Relaxed surfaces of AgZn2AlSe4 (I-4)

Miller indices refer to the conventional cell with roughly a = 5.8 Å, c = 11.4 Å. A slab's termination, or an adsorbate's site, needn't be the most stable one. Unless it was free, the lattice is the bulk crystal's, which may come from another functional.

A (102) slab (6 Ag, 6 Al, 24 Se and 12 Zn atoms), relaxed in r2SCAN with the first 16 atoms held:
48
Lattice="5.731 0 0 0 16.2515 0 0 0 24.7698" pbc="T T F"
Se 4.342 0.179 11.33
Al 2.866 2.083 11.348
Se 4.196 4.091 11.263
Zn 2.866 6.146 11.348
Zn 2.866 10.209 11.348
Se 4.401 12.155 11.324
Ag 2.866 14.272 11.348
Se 4.255 8.16 11.476
Se 1.33 10.195 13.294
Zn 0 0.062 13.38
Se 1.535 2.008 13.356
Ag 0 4.125 13.38
Se 1.476 6.284 13.361
Al 0 8.188 13.38
Zn 0 12.251 13.38
Se 1.389 14.265 13.507
Se 4.001 8.203 6.798
Se 4.424 16.139 7.101
Se 4.562 4.402 7.164
Se 4.417 12.175 7.357
Ag 3.394 2.152 7.718
Zn 3.191 10.185 7.827
Al 3.333 6.237 7.867
Zn 3.255 14.277 7.909
Ag 5.374 8.123 9.03
Zn 5.592 0.103 9.17
Zn 0.002 4.047 9.269
Se 1.478 6.146 9.33
Al 0.033 12.212 9.332
Se 1.274 14.248 9.268
Se 1.407 2.05 9.42
Se 1.381 10.202 9.371
Se 4.201 0.024 15.343
Se 4.325 8.252 15.32
Se 4.272 12.284 15.348
Zn 2.907 6.267 15.393
Zn 2.779 1.991 15.489
Se 4.153 4.134 15.484
Al 2.857 14.259 15.46
Ag 2.466 10.29 15.739
Al 0.397 4.228 16.711
Zn 0.352 8.324 16.942
Zn 0.398 12.192 16.937
Ag 0.482 16.242 16.982
Se 1.467 6.209 17.401
Se 1.468 2.344 17.507
Se 1.75 14.09 17.531
Se 1.186 10.215 17.997

A (110) slab (6 Ag, 6 Al, 24 Se and 12 Zn atoms), relaxed in r2SCAN:
48
Lattice="8.1049 0 0 0 11.5209 0 0 0 26.5573" pbc="T T F"
Se 1.123 7.241 6.929
Se 4.863 1.213 7.313
Zn 0.453 9.028 8.211
Zn 4.175 10.836 8.577
Se 6.157 9.399 8.792
Se 2.004 3.755 8.926
Zn 1.16 6.151 8.939
Al 4.282 2.754 8.958
Ag 6.758 0.485 9.18
Se 6.05 4.317 9.462
Se 2.012 10.408 9.548
Ag 3.701 5.584 9.724
Se 0.271 7.223 11.048
Zn 6.274 8.606 11.036
Se 4.097 1.601 11.154
Zn 1.939 2.917 11.229
Se 7.951 1.564 11.263
Al 2.094 8.788 11.318
Se 4.08 7.418 11.419
Al 6.03 3.035 11.467
Se 6.23 10.055 13.062
Zn 0.008 0.094 13.214
Se 2.115 4.322 13.227
Ag 8.046 5.765 13.204
Zn 4.045 5.854 13.344
Se 1.938 10.083 13.33
Ag 4.112 0.005 13.354
Se 5.927 4.295 13.496
Se 8.077 1.658 15.138
Al 6.127 8.795 15.091
Al 1.959 3.028 15.239
Se 4.207 7.324 15.294
Zn 2.113 8.678 15.329
Se 8.061 7.361 15.403
Se 3.781 1.462 15.509
Zn 5.884 2.846 15.522
Ag 0.352 11.344 16.833
Se 2.041 4.648 17.009
Se 6.107 10.078 17.095
Ag 5.4 6.246 17.377
Zn 2.893 0.391 17.618
Al 7.875 8.515 17.599
Se 2.048 9.515 17.631
Se 6.001 3.639 17.765
Zn 7.983 5.076 17.98
Zn 3.599 3.268 18.346
Se 7.294 6.974 19.245
Se 2.93 1.481 19.629

A (103) slab (4 Ag, 4 Al, 16 Se and 8 Zn atoms), relaxed in r2SCAN with the first 12 atoms held:
32
Lattice="5.731 0 0 -2.8655 10.3481 0 0 0 26.7552" pbc="T T F"
Se 1.33 1.208 11.092
Zn 0 3.207 11.58
Se 1.389 5.156 12.1
Zn 0 7.19 12.377
Se 1.535 9.103 12.736
Ag 2.866 0.826 13.175
Se 4.342 2.946 13.581
Al 2.866 4.81 13.972
Se -1.535 6.795 14.283
Zn 2.866 8.794 14.77
Se 1.389 0.395 15.29
Zn 0 2.43 15.567
Se 1.58 2.176 7.173
Se 1.129 6.077 7.57
Al 0.484 3.9 8.17
Se 1.52 9.911 8.786
Zn 0.299 7.857 8.887
Zn 2.868 1.516 9.057
Se 4.339 3.572 9.618
Ag 2.597 5.604 9.671
Se -1.499 7.63 10.457
Al 2.843 9.618 10.743
Se 1.416 4.457 15.896
Ag -0.388 6.421 16.651
Se 1.447 8.474 16.757
Al 2.866 0.045 17.178
Se 4.107 2.139 17.454
Zn 3.104 4.408 17.546
Zn 3.334 8.059 18.265
Ag 0.132 1.06 18.799
Se -1.595 5.933 18.929
Se -0.971 9.767 19.267

A (211) slab (5 Ag, 5 Al, 20 Se and 10 Zn atoms), relaxed in r2SCAN with the first 15 atoms held:
40
Lattice="7.0431 0 0 0.048 10.7374 0 0 0 27.5346" pbc="T T F"
Zn 5.901 5.374 11.578
Se 0.135 0.751 11.837
Ag 4.711 1.54 12.204
Se 5.826 7.705 12.417
Al 3.57 8.443 12.829
Se 4.727 3.946 13.229
Zn 2.38 4.609 13.455
Se 3.542 10.633 13.833
Zn 1.19 0.775 14.08
Se 2.514 6.89 14.339
Ag 0.048 7.679 14.705
Se 1.114 3.107 14.919
Al 5.901 3.844 15.331
Se 0.064 10.084 15.731
Zn 4.711 0.01 15.956
Ag 6.713 0.279 8.18
Se 0.304 2.634 8.156
Se 5.838 8.835 8.732
Zn 5.188 3.151 9.083
Se 5.086 5.448 9.312
Zn 3.978 9.934 9.644
Se 3.497 1.564 9.807
Ag 2.811 6.008 10.168
Al 1.228 2.299 10.312
Se 2.353 8.522 10.762
Zn 7 9.234 10.82
Se 1.168 4.472 11.381
Se 5.874 5.971 16.479
Zn 3.512 7.175 16.523
Se 4.94 2.425 17.041
Ag 2.086 2.821 17.316
Se 3.605 9.314 17.584
Al 1.262 9.863 17.9
Se 2.484 5.454 18.006
Al 4.69 4.713 18.187
Zn 6.772 2.556 18.808
Zn 0.417 6.312 19.056
Se 1.511 1.157 19.19
Se 7.077 8.544 19.391
Se 6.088 4.505 20.059
